Relaxed structures from a DFT study of the etch step (*Si)SiF3 + HF(g) + H2O(g) → *SiH + H2O(g) + SiF4(g) (HF breaking the last Si-Si back bond, with H2O as the proton's relay; once the site has reacted with 2 HF) on Si(111), with one H on each top Si atom

They can include metastable forms and reference structures, such as a clean host or a free molecule. Learned potentials proposed many of the starting structures, and made any amorphous part.

A slab (F4H22OSi54), relaxed in r2SCAN+rVV10 with the first 27 atoms held:
81
Lattice="11.531 0 0 -5.7655 9.9861 0 0 0 27.5" pbc="T T F"
H 1.922 1.11 6
H 5.765 1.11 6
H 9.609 1.11 6
H 0 4.438 6
H 3.844 4.438 6
H 7.687 4.438 6
H -1.922 7.767 6
H 1.922 7.767 6
H 5.766 7.767 6
Si 1.922 1.11 7.496
Si 5.765 1.11 7.496
Si 9.609 1.11 7.496
Si 0 4.438 7.496
Si 3.844 4.438 7.496
Si 7.687 4.438 7.496
Si -1.922 7.767 7.496
Si 1.922 7.767 7.496
Si 5.766 7.767 7.496
Si 0 0 8.28
Si 3.844 0 8.28
Si 7.687 0 8.28
Si -1.922 3.329 8.28
Si 1.922 3.329 8.28
Si 5.766 3.329 8.28
Si -3.844 6.657 8.28
Si 0 6.657 8.28
Si 3.844 6.657 8.28
Si 1.918 3.336 10.64
Si 5.773 3.333 10.65
Si 9.609 3.311 10.623
Si -3.831 6.661 10.609
Si -0.037 6.688 10.594
Si 3.841 6.652 10.625
Si 1.921 9.975 10.634
Si 5.768 9.977 10.623
Si 3.855 0.058 10.676
Si 1.868 5.576 11.331
Si 0.002 2.205 11.41
Si 7.691 2.205 11.426
Si -1.919 5.532 11.379
Si 5.785 5.559 11.401
Si -3.829 8.877 11.387
Si -0.003 8.879 11.444
Si 3.849 8.865 11.411
Si 3.845 2.297 11.554
Si 1.831 5.52 13.643
Si -1.891 5.49 13.712
Si 5.914 5.55 13.741
Si -3.829 8.786 13.719
Si -0.001 2.164 13.756
Si 7.692 2.168 13.777
Si 0.051 8.76 13.802
Si 3.858 8.82 13.759
H 3.016 4.672 13.872
Si 3.858 2.082 13.985
H 4.722 4.799 14.2
Si 1.868 0.969 14.536
Si 9.615 1.05 14.529
Si -0.002 4.384 14.505
Si 7.772 4.389 14.531
Si -1.913 7.687 14.513
Si 1.984 7.66 14.549
Si 5.786 7.733 14.53
Si 5.837 0.962 14.58
H 1.73 0.884 16.022
H 9.626 1.061 16.023
Si 3.985 3.357 15.964
H 0.004 4.435 15.997
H 7.864 4.46 16.016
H -1.997 7.638 16.001
H 2.023 7.611 16.033
H 5.819 7.756 16.024
H 5.919 0.975 16.07
F 3.052 4.596 16.29
F 5.437 3.791 16.43
F 3.567 2.307 17.104
F 0.104 8.582 17.29
H -0.706 8.975 17.617
H -2.84 9.199 17.734
H 3.628 0.575 17.811
O -2.062 9.638 18.09

A slab (F4H22OSi54), relaxed in r2SCAN+rVV10 with the first 27 atoms held:
81
Lattice="11.531 0 0 -5.7655 9.9861 0 0 0 27.5" pbc="T T F"
H 1.922 1.11 6
H 5.765 1.11 6
H 9.609 1.11 6
H 0 4.438 6
H 3.844 4.438 6
H 7.687 4.438 6
H -1.922 7.767 6
H 1.922 7.767 6
H 5.766 7.767 6
Si 1.922 1.11 7.496
Si 5.765 1.11 7.496
Si 9.609 1.11 7.496
Si 0 4.438 7.496
Si 3.844 4.438 7.496
Si 7.687 4.438 7.496
Si -1.922 7.767 7.496
Si 1.922 7.767 7.496
Si 5.766 7.767 7.496
Si 0 0 8.28
Si 3.844 0 8.28
Si 7.687 0 8.28
Si -1.922 3.329 8.28
Si 1.922 3.329 8.28
Si 5.766 3.329 8.28
Si -3.844 6.657 8.28
Si 0 6.657 8.28
Si 3.844 6.657 8.28
Si 1.916 3.335 10.647
Si 5.776 3.334 10.646
Si 9.605 3.313 10.626
Si -3.81 6.678 10.595
Si -0.013 6.663 10.608
Si 3.846 6.65 10.625
Si 1.921 9.981 10.629
Si 5.762 9.978 10.628
Si 3.842 0.06 10.671
Si 5.812 5.572 11.344
Si -0.003 2.207 11.417
Si 7.69 2.206 11.438
Si -1.92 5.535 11.387
Si 1.9 5.56 11.395
Si -3.838 8.88 11.405
Si -0.01 8.875 11.394
Si 3.84 8.862 11.411
Si 3.844 2.299 11.55
Si -1.94 5.495 13.723
Si 1.787 5.546 13.732
Si 5.875 5.512 13.661
Si -3.883 8.76 13.745
Si -0.003 8.787 13.729
Si -0.01 2.168 13.764
Si 7.696 2.167 13.796
Si 3.833 8.824 13.759
H 4.689 4.683 13.944
Si 3.832 2.061 13.978
H 2.986 4.795 14.169
Si 1.844 0.95 14.548
Si 9.618 1.045 14.545
Si -0.067 4.387 14.528
Si 7.712 4.393 14.532
Si -1.932 7.7 14.509
Si 1.911 7.725 14.533
Si 5.725 7.67 14.521
Si 5.824 0.965 14.551
H 1.752 0.915 16.04
H 5.916 0.867 16.034
H 9.659 1.03 16.033
Si 3.734 3.282 15.983
H -0.143 4.439 16.014
H 7.711 4.49 16.016
H -1.923 7.709 16.005
H 1.887 7.743 16.027
H 5.753 7.664 16.014
F 2.348 3.908 16.429
F 4.825 4.364 16.372
F 3.947 2.153 17.11
F 7.884 2.286 17.399
H 7.208 1.875 17.938
H 5.206 1.484 18.313
O 6.02 1.233 18.773
H 5.946 1.606 19.656

A slab (F4H22OSi54), relaxed in r2SCAN+rVV10 with the first 27 atoms held:
81
Lattice="11.531 0 0 -5.7655 9.9861 0 0 0 27.5" pbc="T T F"
H 1.922 1.11 6
H 5.765 1.11 6
H 9.609 1.11 6
H 0 4.438 6
H 3.844 4.438 6
H 7.687 4.438 6
H -1.922 7.767 6
H 1.922 7.767 6
H 5.766 7.767 6
Si 1.922 1.11 7.496
Si 5.765 1.11 7.496
Si 9.609 1.11 7.496
Si 0 4.438 7.496
Si 3.844 4.438 7.496
Si 7.687 4.438 7.496
Si -1.922 7.767 7.496
Si 1.922 7.767 7.496
Si 5.766 7.767 7.496
Si 0 0 8.28
Si 3.844 0 8.28
Si 7.687 0 8.28
Si -1.922 3.329 8.28
Si 1.922 3.329 8.28
Si 5.766 3.329 8.28
Si -3.844 6.657 8.28
Si 0 6.657 8.28
Si 3.844 6.657 8.28
Si 5.776 3.337 10.64
Si 9.608 3.311 10.633
Si -3.795 6.69 10.588
Si -0.016 6.65 10.615
Si 3.841 6.65 10.618
Si 1.918 9.976 10.627
Si 5.761 9.984 10.631
Si 3.848 0.063 10.67
Si 1.915 3.323 10.654
Si 5.822 5.587 11.297
Si 7.687 2.203 11.428
Si -1.929 5.529 11.411
Si 1.904 5.548 11.4
Si -3.834 8.891 11.401
Si -0.011 8.865 11.39
Si 3.84 8.86 11.404
Si -0.005 2.206 11.451
Si 3.85 2.299 11.558
Si 5.834 5.544 13.596
Si 1.74 5.53 13.736
Si -3.877 8.796 13.74
Si -0.007 8.765 13.724
Si 3.825 8.822 13.748
Si -0.016 2.176 13.815
Si 7.683 2.155 13.783
H 4.594 4.772 13.795
Si -1.995 5.492 13.759
Si 3.857 2.1 13.992
H 2.877 4.701 14.216
Si 5.821 0.945 14.544
Si 7.624 4.385 14.51
Si -1.95 7.707 14.515
Si 1.916 7.708 14.532
Si 5.732 7.69 14.498
Si 1.869 0.98 14.577
Si 9.6 1.035 14.553
Si -0.116 4.4 14.568
Si 3.736 3.473 15.919
H 5.939 0.823 16.026
H 9.59 0.965 16.04
H -0.119 4.498 16.049
H 7.507 4.492 15.991
H -1.938 7.733 16.009
H 1.888 7.734 16.025
H 5.761 7.652 15.99
H 1.814 0.888 16.067
F 4.377 4.904 16.175
F 2.261 3.579 16.489
F 4.492 2.609 17.046
F 9.393 3.262 17.175
H 8.561 2.926 17.502
H 6.357 2.452 17.669
O 7.202 2.345 18.125
H 7.05 2.656 19.022

A slab (F4H22OSi54), relaxed in r2SCAN+rVV10 with the first 27 atoms held:
81
Lattice="11.531 0 0 -5.7655 9.9861 0 0 0 27.5" pbc="T T F"
H 1.922 1.11 6
H 5.765 1.11 6
H 9.609 1.11 6
H 0 4.438 6
H 3.844 4.438 6
H 7.687 4.438 6
H -1.922 7.767 6
H 1.922 7.767 6
H 5.766 7.767 6
Si 1.922 1.11 7.496
Si 5.765 1.11 7.496
Si 9.609 1.11 7.496
Si 0 4.438 7.496
Si 3.844 4.438 7.496
Si 7.687 4.438 7.496
Si -1.922 7.767 7.496
Si 1.922 7.767 7.496
Si 5.766 7.767 7.496
Si 0 0 8.28
Si 3.844 0 8.28
Si 7.687 0 8.28
Si -1.922 3.329 8.28
Si 1.922 3.329 8.28
Si 5.766 3.329 8.28
Si -3.844 6.657 8.28
Si 0 6.657 8.28
Si 3.844 6.657 8.28
Si 1.915 3.333 10.648
Si 5.776 3.334 10.646
Si 9.605 3.312 10.627
Si 3.847 6.65 10.625
Si -3.808 6.68 10.593
Si -0.012 6.66 10.609
Si 1.92 9.981 10.629
Si 5.761 9.978 10.628
Si 3.841 0.06 10.671
Si 5.816 5.574 11.34
Si -0.003 2.207 11.42
Si 7.689 2.205 11.44
Si -1.921 5.534 11.386
Si 1.903 5.558 11.399
Si -3.838 8.881 11.405
Si -0.011 8.874 11.391
Si 3.84 8.862 11.411
Si 3.843 2.299 11.551
Si -1.948 5.492 13.721
Si 1.781 5.547 13.739
Si 5.87 5.51 13.654
Si -3.888 8.759 13.745
Si -0.009 8.788 13.725
Si -0.01 2.168 13.768
Si 7.694 2.164 13.799
Si 3.831 8.824 13.758
H 4.679 4.68 13.915
Si 3.832 2.066 13.98
H 2.978 4.799 14.189
Si 9.617 1.044 14.547
Si -0.075 4.388 14.531
Si 7.703 4.389 14.533
Si -1.937 7.698 14.505
Si 1.906 7.729 14.53
Si 5.721 7.666 14.52
Si 1.845 0.95 14.551
Si 5.82 0.964 14.553
H 1.759 0.91 16.043
H 5.91 0.858 16.036
H 9.662 1.026 16.035
Si 3.709 3.302 15.976
H -0.16 4.445 16.016
H 7.698 4.49 16.017
H -1.924 7.705 16
H 1.88 7.749 16.025
H 5.75 7.659 16.013
F 4.738 4.449 16.346
F 2.29 3.849 16.425
F 3.992 2.195 17.106
F 7.879 2.247 17.368
H 7.209 1.939 17.981
H 5.22 1.643 18.412
O 6.026 1.437 18.903
H 6.023 0.482 19.014
